Relaxed structures from a DFT study of an O vacancy near the interface of amorphous ZrO2 on amorphous Al2O3

They can include metastable forms and reference structures, such as a clean host or a free molecule. Learned potentials proposed many of the starting structures, and made any amorphous part.

A periodic cell (Al52O157Zr40), relaxed in r2SCAN:
249
Lattice="11 0 0 0 11 0 0 0 23.5601" pbc="T T T"
O 0.699 4.521 0.107
Zr 0.008 6.551 0.183
Zr 1.098 9.485 0.315
Zr 4.602 2.267 0.437
O 2.301 0.156 0.492
O 9.589 3.097 0.512
O 3.83 5.369 0.49
O 6.955 7.186 0.541
Zr 8.088 1.798 0.792
O 9.878 8.182 1.003
Zr 7.92 8.879 1.026
Zr 4.407 10.009 1.021
O 4.309 7.742 1.427
O 8.503 10.92 1.37
O 1.365 7.634 1.451
O 0.828 1.933 1.624
O 7.439 4.941 1.592
O 6.212 9.787 1.772
Zr 5.391 5.755 1.906
O 4.283 1.045 1.986
O 4.986 3.647 2.04
O 10.189 5.771 2.091
Zr 10.974 3.788 2.153
O 0.572 9.952 2.255
O 6.912 1.611 2.548
O 3.171 9.819 2.637
Zr 2.013 0.599 2.741
Zr 10.624 8.145 2.933
O 1.642 4.295 3.001
O 8.458 8.962 3.089
Zr 2.957 7.87 3.23
Zr 8.319 5.333 3.397
O 3.937 6.095 3.374
O 6.664 6.681 3.369
Zr 7.386 10.781 3.394
Zr 5.17 2.339 3.611
O 9.515 3.58 3.618
O 1.205 7.019 3.953
O 3.277 1.568 4.113
O 9.015 0.685 4.236
O 6.96 3.919 4.223
O 9.434 6.971 4.33
O 0.953 0.742 4.454
O 6.084 9.596 4.479
Zr 2.688 4.878 4.565
O 4.421 3.859 4.745
O 10.98 9.028 4.821
Zr 7.489 7.946 4.873
O 6.467 1.456 5.138
Zr 8.342 2.49 5.055
O 3.441 8.394 5.092
Zr 10.388 10.812 5.529
O 1.726 3.347 5.595
O 7.568 5.982 5.7
O 8.557 9.528 5.723
Zr 0.138 7.137 5.786
Zr 2.339 1.385 5.97
Zr 5.866 4.75 6.004
O 1.719 5.845 6.129
Zr 4.784 9.419 6.152
O 4.177 0.395 6.304
O 10.064 1.955 6.282
O 10.243 5.392 6.446
O 4.239 5.925 6.492
O 6.464 8.269 6.631
O 7.779 3.497 6.725
O 1.329 10.819 6.746
O 4.933 3.226 7.201
Zr 0.735 4.107 7.215
O 1.064 8.023 7.373
Zr 5.787 1.353 7.453
O 7.806 0.75 7.579
Zr 8.49 5.325 7.592
O 9.965 10.428 7.588
Zr 2.909 6.854 7.707
Zr 7.871 9.513 7.656
O 1.652 2.329 7.897
O 8.94 7.513 7.905
O 6.442 5.293 7.994
O 3.732 8.726 7.959
O 5.854 10.292 7.968
Zr 9.536 1.577 8.242
O 10.03 3.715 8.431
Zr 0.78 9.826 8.415
O 1.589 5.392 8.536
O 4.013 0.966 8.91
Zr 5.136 4.176 9.036
O 6.202 2.368 9.253
O 4.148 6.026 9.436
O 0.066 0.744 9.484
Zr 4.351 10.015 9.544
O 8.608 5.554 9.626
O 8.49 9.501 9.645
Zr 2.269 1.747 9.782
O 3.253 3.621 9.779
O 2.213 10.377 9.823
Zr 9.427 7.476 9.962
O 0.093 8.655 9.983
O 8.948 2.122 10.121
O 2.304 7.363 10.206
O 5.853 8.485 10.164
Zr 2.159 5.292 10.495
Zr 9.629 4.032 10.624
O 0.854 3.683 10.659
O 5.82 10.949 10.761
O 5.634 4.045 11.09
O 10.661 6.051 11.102
Zr 4.563 7.229 11.075
Zr 5.632 1.896 11.157
Zr 7.309 9.668 11.262
Zr 10.225 0.819 11.415
O 3.696 9.054 11.445
O 3.701 1.638 11.478
Zr 1.59 8.866 11.479
O 8.428 7.861 11.643
O 1.298 1.392 11.752
O 8.299 0.339 12.06
O 10.176 2.692 12.239
O 8.293 4.443 12.183
O 3.263 5.933 12.193
O 6.2 6.532 12.238
O 10.94 10.003 12.232
Al 6.573 4.798 12.318
Al 0.879 3.13 12.391
Al 2.749 1.195 12.931
Al 10.794 6.259 12.874
O 6.534 2.116 12.961
O 1.156 7.446 13.006
O 0.719 4.762 13.213
Al 7.556 7.346 13.161
O 6.958 9.097 13.218
O 2.083 10.505 13.479
Al 8.223 1.363 13.582
O 2.168 2.816 13.61
O 9.132 6.319 13.714
O 4.306 0.594 13.776
Al 2.759 6.602 13.803
O 10.04 0.774 13.913
Al 0.29 10.475 13.952
O 6.655 4.588 14.085
Al 8.454 4.542 14.183
O 3.56 8.199 14.157
Al 5.661 1.509 14.397
O 8.754 2.815 14.507
Al 3.588 10.029 14.472
O 4.397 5.841 14.639
O 7.086 0.473 14.754
Al 1.53 4.11 14.871
O 6.767 7.298 14.924
Al 6.848 9.706 14.873
Al 10.369 2.125 15.202
Al 4.908 7.514 15.183
Al 5.398 4.582 15.313
O 1.955 5.867 15.257
O 10.833 9.603 15.389
O 10.835 3.914 15.52
O 5.18 9.503 15.475
O 5.239 2.762 15.589
O 8.224 9.168 15.841
O 8.423 5.225 15.994
O 3.074 10.882 15.959
Al 8.191 7.297 16.093
Al 1.984 1.371 16.223
O 2.423 3.269 16.186
O 9.961 7.095 16.416
O 9.623 1.198 16.511
Al 10.246 5.233 16.646
Al 9.286 10.415 16.574
Al 0.053 8.451 16.707
O 4.268 7.304 16.834
Al 2.299 6.277 17.002
O 5.826 4.883 17.062
Al 4.281 10.354 17.211
Al 5.49 2.382 17.37
O 1.627 7.942 17.354
Al 7.612 4.678 17.514
O 5.353 0.694 17.628
O 7.234 2.86 17.558
O 0.72 5.559 17.574
O 7.312 7.159 17.658
Al 8.501 1.667 17.752
O 10.336 9.697 17.818
O 7.993 10.992 17.805
O 2.475 1.571 17.929
Al 2.52 3.401 17.967
Al 5.564 7.613 17.98
O 9.575 4.403 18.135
O 3.166 5.191 18.133
O 5.429 9.32 18.193
O 2.909 10.103 18.403
O 4.385 3.159 18.596
Al 4.878 4.971 18.64
Al 6.741 10.327 18.818
Al 2.092 8.681 18.892
O 1.133 3.561 19.134
Al 0.132 5.059 19.229
O 9.125 2.061 19.323
O 7.582 5.141 19.256
O 5.288 6.583 19.347
Al 2.619 0.545 19.438
Al 7.97 7.014 19.426
Al 10.645 10.389 19.425
O 7.562 8.909 19.619
O 0.794 0.658 19.727
O 9.692 6.925 19.663
Al 8.778 3.85 19.771
O 0.648 9.009 19.867
O 1.06 6.244 20.248
O 3.007 7.927 20.172
O 6.638 0.449 20.273
Al 0.92 2.328 20.379
O 5.29 4.436 20.448
O 2.677 2.02 20.49
Al 3.91 3.23 20.589
Al 10.959 7.582 20.629
O 9.394 10.775 20.577
Al 8.216 1.276 20.694
O 10.216 4.244 20.741
O 3.689 10.666 20.757
O 7.776 3.033 21.017
Al 2.652 6.322 21.017
Al 5.741 6.083 21.125
O 7.243 7.021 21.142
Al 7.188 8.762 21.325
Al 3.923 8.924 21.349
Al 5.221 0.321 21.445
O 2.925 4.551 21.357
O 5 2.241 21.605
O 5.606 9.4 21.691
Al 6.331 3.466 21.821
O 4.351 6.955 21.888
O 0.387 2.413 22.09
O 0.066 8.093 22.336
Al 9.448 10.626 22.333
O 8.403 1.027 22.473
Al 10.304 3.864 22.546
O 6.405 5.079 22.532
O 8.307 9.298 22.578
O 1.997 6.411 22.747
O 9.375 5.512 22.938
O 3.116 8.898 23.039
O 0.001 10.956 23.048
Al 2.473 4.559 23.13
O 5.083 0.375 23.231
O 2.725 2.788 23.439
Al 1.238 1.542 23.454
O 6.537 2.732 23.494
Al 7.715 5.692 23.527
Al 3.504 7.094 23.511

A periodic cell (Al52O157Zr40, charge +2), relaxed in r2SCAN:
249
Lattice="11 0 0 0 11 0 0 0 23.5601" pbc="T T T"
O 0.761 4.451 0.078
Zr 0.072 6.474 0.222
Zr 1.22 9.438 0.29
Zr 4.648 2.222 0.441
O 6.964 7.178 0.395
O 2.402 0.109 0.457
O 9.658 3.028 0.49
O 3.93 5.282 0.478
Zr 8.131 1.759 0.787
Zr 4.465 9.97 1.037
O 9.82 7.988 1.079
Zr 7.941 8.809 1.064
O 8.527 10.88 1.349
O 7.488 4.954 1.514
O 1.375 7.627 1.461
O 4.365 7.66 1.462
O 0.905 1.875 1.591
O 6.244 9.731 1.817
Zr 5.45 5.703 1.918
O 4.31 1.007 1.991
O 5.043 3.593 2.028
O 10.263 5.635 2.067
Zr 0.031 3.701 2.16
O 0.592 9.964 2.199
O 6.944 1.593 2.544
O 3.191 9.769 2.628
Zr 2.058 0.567 2.737
Zr 10.704 8.197 2.924
O 1.699 4.242 3.013
O 8.516 9.003 3.117
Zr 8.409 5.35 3.311
O 6.777 6.726 3.291
Zr 3.047 7.838 3.279
O 4.022 6.059 3.425
Zr 7.433 10.775 3.393
Zr 5.197 2.304 3.612
O 9.559 3.561 3.612
O 1.266 7.036 3.949
O 3.325 1.505 4.136
O 7.018 3.971 4.175
O 9.03 0.726 4.254
O 9.5 6.975 4.288
O 0.967 0.767 4.428
O 6.11 9.65 4.506
Zr 2.719 4.853 4.575
O 4.456 3.834 4.723
O 0.027 9.062 4.823
Zr 7.534 7.968 4.866
Zr 8.381 2.535 5.06
O 3.507 8.382 5.145
O 6.474 1.533 5.183
Zr 10.407 10.845 5.524
O 1.759 3.349 5.646
O 7.59 6.042 5.688
O 8.598 9.548 5.723
Zr 0.175 7.154 5.763
Zr 5.92 4.755 5.939
Zr 2.354 1.396 5.97
O 1.735 5.848 6.125
Zr 4.822 9.467 6.197
O 10.085 2.021 6.312
O 4.17 0.448 6.424
O 10.269 5.436 6.472
O 4.26 5.905 6.508
O 6.493 8.33 6.642
O 7.75 3.568 6.704
O 1.327 10.847 6.732
O 4.911 3.29 7.17
Zr 0.745 4.13 7.242
Zr 5.845 1.446 7.435
O 1.099 8.039 7.363
O 7.842 0.816 7.573
Zr 8.5 5.393 7.581
O 9.973 10.481 7.591
Zr 2.949 6.878 7.666
Zr 7.891 9.575 7.654
O 6.457 5.39 7.939
O 8.926 7.574 7.92
O 1.631 2.342 7.973
O 3.771 8.748 8.004
O 5.877 10.372 8.005
Zr 9.562 1.624 8.282
Zr 0.759 9.839 8.385
O 10.013 3.778 8.467
O 1.709 5.361 8.547
Zr 5.15 4.318 8.937
O 4.067 1.096 9.152
O 6.214 2.506 9.175
O 4.129 6.086 9.479
O 0.025 0.771 9.562
O 8.526 5.615 9.621
Zr 4.369 10.089 9.576
O 8.468 9.594 9.662
O 2.188 10.445 9.761
Zr 2.147 1.725 9.851
O 0.081 8.656 9.938
O 3.357 3.501 9.994
Zr 9.365 7.531 9.978
O 8.941 2.17 10.169
O 5.805 8.592 10.261
O 2.28 7.353 10.353
Zr 2.223 5.26 10.529
Zr 9.537 4.127 10.638
O 0.834 3.758 10.688
O 5.838 0.115 10.807
Zr 5.208 2.048 10.928
O 5.604 4.146 11.001
O 10.509 6.106 11.141
Zr 4.458 7.333 11.15
Zr 7.274 9.785 11.259
Zr 1.516 8.933 11.431
O 3.627 9.178 11.434
Zr 10.145 0.955 11.519
O 8.339 7.928 11.627
O 3.529 1.4 11.736
O 1.162 1.522 11.795
O 8.121 4.497 12.21
O 10.775 10.025 12.182
O 8.257 0.483 12.257
O 10.072 2.884 12.303
Al 6.406 4.886 12.303
O 3.237 5.904 12.276
O 6.09 6.627 12.281
Al 0.771 3.254 12.442
O 6.004 2.188 12.907
Al 10.713 6.366 12.888
O 1.062 7.579 12.973
Al 2.429 1.237 13.082
Al 7.487 7.433 13.144
O 0.695 4.897 13.198
O 6.953 9.193 13.208
Al 7.629 1.622 13.415
O 1.992 10.434 13.418
O 9.033 6.383 13.71
O 1.888 2.833 13.825
Al 2.617 6.67 13.82
O 10.632 0.988 13.926
Al 0.214 10.337 13.879
O 3.603 8.158 13.98
O 6.442 4.649 14.076
Al 8.256 4.647 14.119
O 3.713 0.86 14.429
Al 5.299 1.649 14.447
O 8.48 2.837 14.382
Al 3.439 9.862 14.399
O 6.78 0.66 14.707
Al 6.815 9.88 14.81
Al 1.387 4.31 14.874
O 4.19 5.972 14.888
O 6.727 7.326 14.908
Al 10.049 2.245 15.001
O 1.589 6.153 15.198
Al 4.915 7.61 15.164
O 5.14 9.594 15.253
O 10.72 3.859 15.438
Al 5.244 4.701 15.374
O 10.752 9.582 15.367
O 5.005 2.93 15.616
O 8.151 9.29 15.798
O 8.265 5.198 15.949
O 2.809 10.088 16.021
Al 8.153 7.36 16.052
Al 3.004 0.81 16.217
O 9.616 1.233 16.364
O 2.379 4.233 16.376
O 9.889 7.042 16.36
Al 10.015 5.084 16.631
Al 9.306 10.447 16.562
Al 0.029 8.371 16.663
O 4.501 7.873 16.902
Al 1.983 5.973 17.02
O 4.598 0.729 17.057
O 1.94 1.716 17.125
O 5.745 4.981 17.1
Al 4.295 9.792 17.137
Al 5.256 2.348 17.321
O 1.536 7.763 17.387
Al 7.472 4.487 17.461
O 6.969 2.683 17.602
Al 8.607 1.854 17.704
O 0.366 5.428 17.704
O 7.444 7.274 17.681
O 8.067 0.101 17.813
Al 2.299 3.257 17.817
O 9.218 3.773 17.753
O 10.32 9.643 17.79
Al 5.798 7.782 18.086
O 5.692 9.541 18.27
O 4.105 3.209 18.436
O 3.065 5.65 18.438
O 2.982 9.983 18.491
Al 4.727 5.131 18.61
Al 2.128 8.486 18.874
Al 7.121 10.236 18.976
O 7.759 5.115 19.137
O 1.142 3.524 19.157
O 9.243 1.941 19.355
Al 0.218 5.091 19.44
O 5.443 6.663 19.353
Al 8.117 6.914 19.422
Al 10.676 10.298 19.392
Al 2.661 0.204 19.722
O 0.882 0.534 19.681
Al 8.802 3.724 19.689
O 9.833 6.788 19.707
O 7.785 8.793 19.727
O 0.698 8.939 19.855
O 2.761 1.887 20.242
O 3.061 7.896 20.23
O 6.74 0.392 20.3
Al 0.973 2.208 20.311
O 5.294 4.409 20.262
O 1.12 6.224 20.404
Al 3.929 3.181 20.463
O 9.47 10.691 20.591
Al 8.314 1.225 20.708
O 10.199 4.198 20.676
Al 0.022 7.568 20.713
O 7.776 2.962 20.926
O 3.753 10.544 20.939
Al 2.772 6.247 20.986
Al 5.829 6.004 21.061
O 7.382 6.879 21.157
O 2.979 4.455 21.333
Al 7.313 8.606 21.426
Al 4.052 8.781 21.409
Al 5.337 0.232 21.481
O 5.016 2.18 21.507
O 5.735 9.31 21.674
Al 6.357 3.358 21.779
O 4.453 6.876 21.878
O 0.471 2.368 22.017
O 6.435 4.973 22.441
O 0.135 8.091 22.408
Al 9.534 10.579 22.358
O 8.515 1.003 22.468
Al 10.36 3.813 22.528
O 8.412 9.244 22.631
O 2.101 6.346 22.77
O 9.441 5.457 22.905
O 0.111 10.924 23.021
Al 2.539 4.498 23.11
O 3.236 8.812 23.078
O 5.199 0.328 23.251
Al 1.297 1.482 23.424
O 2.783 2.719 23.397
O 6.578 2.654 23.442
Al 7.742 5.676 23.411
Al 3.605 7.005 23.523

A periodic cell (Al52O157Zr40, charge +1, net moment 1 μB), relaxed in r2SCAN:
249
Lattice="11 0 0 0 11 0 0 0 23.5601" pbc="T T T"
O 0.766 4.508 0.125
Zr 0.061 6.521 0.274
Zr 1.226 9.496 0.266
Zr 4.686 2.225 0.401
O 6.941 7.194 0.447
O 2.427 0.152 0.488
O 3.936 5.37 0.515
O 9.652 3.076 0.552
Zr 8.171 1.754 0.803
O 8.809 10.828 0.93
O 9.781 7.985 1.119
Zr 7.929 8.871 1.056
Zr 4.493 10.013 1.079
O 1.355 7.699 1.467
O 4.382 7.759 1.479
O 0.921 1.914 1.605
O 7.491 4.975 1.553
O 6.32 9.884 1.84
Zr 5.467 5.738 1.919
O 4.355 1.023 1.977
O 5.069 3.6 1.998
O 10.245 5.639 2.097
Zr 0.062 3.734 2.195
O 0.602 10.025 2.203
O 7.012 1.49 2.524
Zr 2.084 0.604 2.744
O 3.215 9.809 2.684
Zr 10.691 8.299 2.933
O 1.729 4.3 3.023
O 8.502 9.095 3.107
Zr 8.434 5.359 3.338
O 6.76 6.735 3.315
Zr 3.043 7.874 3.321
O 4.017 6.089 3.406
Zr 5.248 2.292 3.555
O 9.6 3.603 3.662
Zr 7.364 10.755 3.652
O 1.223 7.146 3.933
O 3.367 1.515 4.128
O 7.024 3.908 4.142
O 9.105 0.768 4.155
O 9.472 7.027 4.28
O 1.003 0.771 4.441
O 5.988 9.508 4.5
Zr 2.795 4.834 4.6
O 4.512 3.799 4.688
Zr 7.517 7.934 4.864
O 10.936 9.079 4.881
Zr 8.411 2.521 5.024
O 6.549 1.382 5.085
O 3.445 8.314 5.226
Zr 10.404 10.892 5.512
O 1.817 3.326 5.633
O 7.628 5.983 5.621
O 8.41 9.74 5.622
Zr 0.16 7.154 5.759
Zr 5.954 4.707 5.908
Zr 2.388 1.365 5.979
O 1.726 5.841 6.062
O 10.077 1.991 6.293
Zr 4.806 9.398 6.255
O 4.191 0.386 6.39
O 10.274 5.403 6.414
O 4.251 5.824 6.412
O 6.52 8.256 6.647
O 7.77 3.54 6.672
O 1.321 10.839 6.747
O 4.957 3.243 7.144
Zr 0.751 4.105 7.207
O 1.099 8.006 7.357
Zr 5.807 1.38 7.522
Zr 8.532 5.368 7.549
O 9.945 10.432 7.543
O 7.811 0.801 7.624
Zr 2.955 6.828 7.607
Zr 7.888 9.556 7.641
O 1.64 2.314 7.936
O 6.481 5.385 7.881
O 8.971 7.571 7.851
O 3.775 8.683 8.027
O 5.885 10.291 7.993
Zr 9.546 1.6 8.274
O 10.011 3.758 8.425
Zr 0.737 9.795 8.387
O 1.687 5.328 8.486
Zr 5.187 4.315 8.902
O 4.111 1.044 9.04
O 6.231 2.504 9.193
O 4.105 6.044 9.356
O 0.006 0.712 9.51
O 8.55 5.606 9.575
O 8.463 9.564 9.648
Zr 4.371 10.044 9.626
O 2.193 10.415 9.718
Zr 2.16 1.64 9.796
O 3.43 3.4 9.954
Zr 9.365 7.519 9.982
O 0.091 8.614 9.955
O 8.947 2.153 10.131
O 5.785 8.599 10.28
O 2.272 7.287 10.424
Zr 2.359 5.215 10.473
Zr 9.584 4.117 10.601
O 0.841 3.781 10.65
O 5.87 0.142 10.752
Zr 5.191 2.062 10.915
O 5.598 4.189 10.976
O 10.46 6.106 11.17
Zr 4.389 7.256 11.19
Zr 7.236 9.746 11.241
O 3.615 9.165 11.444
Zr 10.145 0.898 11.483
Zr 1.533 8.841 11.507
O 3.521 1.242 11.581
O 8.319 7.906 11.623
O 1.159 1.466 11.705
O 8.259 0.466 12.23
O 10.079 2.82 12.237
O 8.163 4.489 12.163
O 10.754 9.972 12.214
Al 6.454 4.897 12.262
O 6.082 6.619 12.299
Al 0.771 3.247 12.361
O 3.152 5.771 12.37
O 5.989 2.187 12.886
Al 10.699 6.299 12.911
Al 2.463 1.172 12.974
O 1.045 7.481 13.119
Al 7.468 7.431 13.154
O 6.943 9.19 13.217
O 0.561 4.794 13.294
Al 7.617 1.61 13.367
O 1.965 10.407 13.401
O 1.966 2.798 13.612
O 9.012 6.385 13.724
O 10.659 0.984 13.928
Al 2.639 6.57 13.886
Al 0.205 10.325 13.897
O 6.518 4.674 14.03
Al 8.304 4.643 14.076
O 3.449 8.173 14.158
O 3.74 0.871 14.297
O 8.488 2.825 14.333
Al 5.304 1.629 14.462
Al 3.376 9.946 14.471
O 6.803 0.649 14.677
Al 6.79 9.874 14.82
Al 1.441 3.997 14.871
O 4.272 5.977 14.876
O 6.71 7.355 14.941
Al 10.018 2.213 14.978
Al 4.869 7.647 15.195
Al 5.362 4.736 15.338
O 1.809 5.734 15.332
O 5.098 9.607 15.273
O 10.729 9.617 15.419
O 10.753 3.753 15.501
O 5.129 2.978 15.581
O 8.136 9.307 15.83
O 8.327 5.17 15.935
O 2.734 10.388 16.047
Al 8.143 7.391 16.07
O 2.343 2.991 16.155
Al 2.934 1.162 16.332
O 9.653 1.246 16.384
O 9.893 7.071 16.412
Al 10.059 5.043 16.62
Al 9.284 10.479 16.592
Al 10.966 8.451 16.748
O 4.699 0.804 16.882
O 4.389 7.887 16.911
O 5.813 4.984 17.079
Al 1.921 6.118 17.057
Al 4.243 9.926 17.111
Al 5.377 2.365 17.283
O 1.512 7.821 17.42
Al 7.53 4.515 17.455
O 7.072 2.722 17.574
Al 8.665 1.877 17.727
O 0.423 5.403 17.682
O 7.379 7.274 17.681
O 8.048 0.155 17.803
O 9.29 3.829 17.813
O 10.297 9.721 17.864
O 2.432 1.442 17.995
Al 2.448 3.256 17.965
O 3.058 5.178 18.005
Al 5.706 7.787 18.068
O 5.676 9.56 18.208
O 4.304 3.154 18.509
O 3.015 9.97 18.491
Al 4.779 5.021 18.575
Al 2.095 8.595 18.928
Al 7.088 10.267 18.936
O 7.751 5.142 19.129
O 1.142 3.533 19.19
O 5.263 6.626 19.293
O 9.288 1.957 19.371
Al 0.216 5.081 19.448
Al 8.119 6.942 19.385
Al 2.668 0.444 19.499
Al 10.637 10.356 19.525
Al 8.81 3.757 19.701
O 9.842 6.766 19.687
O 7.82 8.845 19.66
O 0.857 0.56 19.822
O 0.644 8.948 19.879
O 3.031 7.915 20.239
O 6.724 0.435 20.256
O 5.284 4.442 20.321
Al 0.96 2.243 20.401
O 1.164 6.243 20.354
O 2.726 1.991 20.49
Al 3.935 3.224 20.602
Al 8.318 1.234 20.692
O 10.195 4.229 20.711
Al 0.008 7.56 20.721
O 9.43 10.72 20.724
O 3.754 10.655 20.81
O 7.735 2.987 20.854
Al 5.779 6.043 21.058
Al 2.751 6.334 21.122
O 7.303 6.94 21.05
Al 7.299 8.664 21.345
Al 5.321 0.274 21.433
O 2.991 4.549 21.401
Al 4.008 8.912 21.355
O 5.05 2.232 21.598
O 5.713 9.353 21.577
Al 6.406 3.407 21.815
O 4.438 6.93 21.898
O 0.445 2.438 22.097
O 8.47 1.154 22.437
O 6.464 5.036 22.448
O 0.123 8.074 22.417
Al 10.351 3.855 22.583
O 8.362 9.208 22.594
Al 9.416 10.668 22.599
O 2.095 6.418 22.835
O 9.431 5.489 22.931
O 0.14 10.961 22.998
O 3.243 8.89 23.056
O 5.201 0.315 23.221
Al 2.548 4.554 23.181
Al 1.313 1.517 23.436
O 2.809 2.78 23.443
O 6.624 2.713 23.484
Al 7.746 5.704 23.469
Al 3.628 7.096 23.546

A periodic cell (Al52O157Zr40, charge +1, net moment 1 μB), relaxed in r2SCAN:
249
Lattice="11 0 0 0 11 0 0 0 23.5601" pbc="T T T"
O 0.696 4.51 0.135
Al 3.276 7.136 0.094
Zr 0.015 6.561 0.157
Zr 4.622 2.25 0.417
Zr 1.112 9.47 0.379
O 9.6 3.095 0.517
O 7.075 7.251 0.506
O 2.312 0.152 0.57
O 3.719 5.413 0.559
Zr 8.125 1.783 0.817
O 10.093 8.293 1.047
Zr 4.484 9.979 1.048
Zr 8.036 8.91 1.067
O 1.649 7.554 1.288
O 4.374 7.772 1.424
O 8.595 10.929 1.418
O 7.439 4.987 1.594
O 0.847 1.939 1.66
O 6.31 9.808 1.778
Zr 5.357 5.787 1.871
O 4.335 1.073 1.99
O 5.004 3.665 1.99
Zr 0.003 3.8 2.15
O 10.217 5.865 2.113
O 0.766 9.82 2.389
O 6.966 1.608 2.593
O 3.337 9.866 2.719
Zr 2.092 0.596 2.76
Zr 10.662 8.05 3.045
O 1.626 4.312 3.057
O 8.507 8.938 3.121
Zr 2.989 7.93 3.268
Zr 8.303 5.35 3.393
O 3.951 6.145 3.381
O 6.654 6.709 3.373
Zr 7.429 10.776 3.451
Zr 5.196 2.382 3.578
O 9.503 3.603 3.575
O 1.268 7.05 3.933
O 3.342 1.546 4.141
O 9.08 0.734 4.206
O 6.952 3.917 4.2
O 9.415 6.964 4.392
O 0.987 0.766 4.453
O 6.063 9.585 4.484
Zr 2.659 4.996 4.591
O 4.405 3.912 4.671
Zr 7.474 7.952 4.875
O 10.932 8.97 4.949
Zr 8.379 2.507 5.021
O 6.492 1.449 5.163
O 3.458 8.398 5.182
Zr 10.431 10.832 5.506
O 1.821 3.395 5.641
O 7.553 5.977 5.669
O 8.497 9.658 5.652
Zr 5.84 4.768 5.932
Zr 2.359 1.417 5.966
Zr 10.925 7.148 6.044
O 1.606 5.908 6.167
Zr 4.795 9.465 6.178
O 10.075 1.988 6.281
O 10.206 5.174 6.296
O 4.161 0.442 6.406
O 4.167 5.909 6.446
O 7.716 3.468 6.704
O 6.52 8.323 6.677
O 1.33 10.852 6.744
O 4.896 3.277 7.15
Zr 0.75 4.117 7.207
Zr 5.837 1.46 7.4
O 1.136 8.094 7.418
Zr 8.504 5.261 7.52
O 7.843 0.81 7.604
Zr 7.855 9.692 7.587
O 9.966 10.459 7.572
Zr 2.895 6.91 7.664
O 9.377 7.341 7.652
O 1.61 2.313 7.927
O 6.447 5.371 7.91
O 3.799 8.749 8.001
O 5.875 10.392 7.974
Zr 9.601 1.605 8.252
Zr 0.79 9.879 8.419
O 10.023 3.736 8.453
O 1.571 5.438 8.546
Zr 5.146 4.286 8.956
O 4.136 1.089 9.123
O 6.264 2.503 9.161
O 4.133 6.094 9.418
O 0.047 0.732 9.526
O 8.437 9.332 9.53
O 8.575 5.595 9.56
Zr 4.381 10.064 9.562
O 3.291 3.635 9.729
Zr 2.221 1.784 9.823
O 2.243 10.447 9.786
Zr 9.466 7.444 9.908
O 0.106 8.654 9.966
O 8.959 2.116 10.136
O 5.832 8.541 10.212
O 2.301 7.367 10.298
Zr 2.196 5.27 10.472
Zr 9.584 4.055 10.604
O 0.914 3.649 10.66
O 5.872 0.002 10.82
Zr 5.431 1.952 10.948
O 5.59 4.102 11.012
O 10.637 6.018 11.091
Zr 4.508 7.275 11.091
Zr 7.327 9.647 11.227
O 3.671 9.119 11.45
Zr 10.21 0.872 11.477
Zr 1.567 8.874 11.485
O 3.574 1.733 11.563
O 8.457 7.847 11.608
O 1.24 1.379 11.762
O 8.309 0.352 12.128
O 8.213 4.452 12.13
O 10.146 2.795 12.232
O 3.275 5.904 12.204
O 6.172 6.567 12.219
O 10.848 9.962 12.207
Al 6.495 4.823 12.271
Al 0.854 3.141 12.404
O 6.27 2.149 12.867
Al 10.799 6.248 12.858
Al 2.644 1.152 12.962
O 1.136 7.451 13.015
Al 7.555 7.348 13.128
O 0.755 4.771 13.218
O 6.972 9.102 13.185
Al 7.856 1.483 13.41
O 2.021 10.433 13.466
O 1.998 2.698 13.726
O 9.132 6.293 13.675
O 4.157 0.581 13.834
Al 2.754 6.566 13.813
O 10.412 0.909 13.883
Al 0.259 10.369 13.902
O 6.609 4.622 14.038
Al 8.392 4.581 14.114
O 3.531 8.177 14.156
Al 5.481 1.547 14.38
O 8.59 2.793 14.368
Al 3.526 9.979 14.475
O 6.953 0.532 14.667
O 4.373 5.875 14.666
Al 6.818 9.757 14.826
Al 1.486 4.064 14.896
O 6.774 7.294 14.906
Al 10.119 2.187 15.074
Al 4.907 7.541 15.194
Al 5.398 4.636 15.306
O 1.943 5.805 15.267
O 5.164 9.493 15.44
O 10.79 9.599 15.389
O 5.146 2.85 15.537
O 10.764 3.831 15.466
O 8.192 9.213 15.805
O 8.415 5.18 15.949
O 2.99 10.751 15.992
Al 8.165 7.34 16.094
O 2.315 3.17 16.237
O 9.597 1.21 16.439
Al 2.123 1.293 16.358
O 9.937 7.088 16.399
Al 10.201 5.2 16.621
Al 9.301 10.408 16.553
Al 0.043 8.436 16.714
O 4.313 7.373 16.861
Al 2.247 6.234 17.008
O 5.839 4.89 17.058
Al 4.328 10.305 17.196
O 5.273 0.748 17.339
Al 5.468 2.422 17.304
O 1.617 7.908 17.348
O 7.225 2.834 17.481
Al 7.623 4.635 17.488
O 0.687 5.495 17.535
Al 8.484 1.65 17.736
O 7.336 7.177 17.675
O 10.348 9.708 17.809
O 8.018 10.967 17.81
O 2.557 1.543 18.019
Al 2.536 3.384 18.013
Al 5.595 7.64 18.016
O 9.549 4.349 18.093
O 3.181 5.175 18.095
O 5.543 9.368 18.214
O 2.975 10.065 18.428
O 4.414 3.169 18.603
Al 4.904 4.982 18.651
Al 2.128 8.646 18.888
Al 6.916 10.209 18.922
O 1.142 3.538 19.151
Al 0.123 5.044 19.226
O 7.579 5.099 19.227
O 9.093 2.053 19.306
O 5.303 6.591 19.373
Al 10.684 10.377 19.428
Al 2.682 0.491 19.508
Al 7.992 6.932 19.452
O 9.73 6.814 19.635
O 7.677 8.818 19.714
O 0.846 0.629 19.753
Al 8.784 3.832 19.768
O 0.659 8.971 19.831
O 1.115 6.231 20.165
O 3.038 7.914 20.177
O 6.682 0.416 20.268
Al 0.974 2.304 20.407
O 2.723 1.996 20.528
O 5.324 4.436 20.471
Al 3.957 3.21 20.607
Al 10.987 7.535 20.593
O 9.43 10.787 20.567
Al 8.239 1.277 20.716
O 10.223 4.236 20.732
O 3.738 10.625 20.791
Al 2.677 6.309 21.014
O 7.813 3.04 21.055
Al 5.693 6.078 21.199
O 7.261 6.925 21.182
O 2.961 4.529 21.355
Al 7.241 8.663 21.422
Al 3.955 8.864 21.401
Al 5.272 0.273 21.459
O 5.054 2.215 21.605
O 5.659 9.35 21.701
Al 6.36 3.463 21.857
O 4.307 6.956 21.954
O 0.406 2.408 22.103
O 0.031 8.058 22.291
Al 9.504 10.621 22.322
O 8.434 1.002 22.487
Al 10.309 3.853 22.549
O 6.342 5.067 22.621
O 8.389 9.281 22.601
O 1.931 6.359 22.666
O 9.386 5.501 22.94
Al 2.464 4.549 23.125
O 3.095 8.924 23.053
O 0.042 10.954 23.068
O 5.112 0.345 23.237
O 2.737 2.777 23.44
Al 1.25 1.533 23.487
O 6.572 2.702 23.512
Al 7.723 5.707 23.52
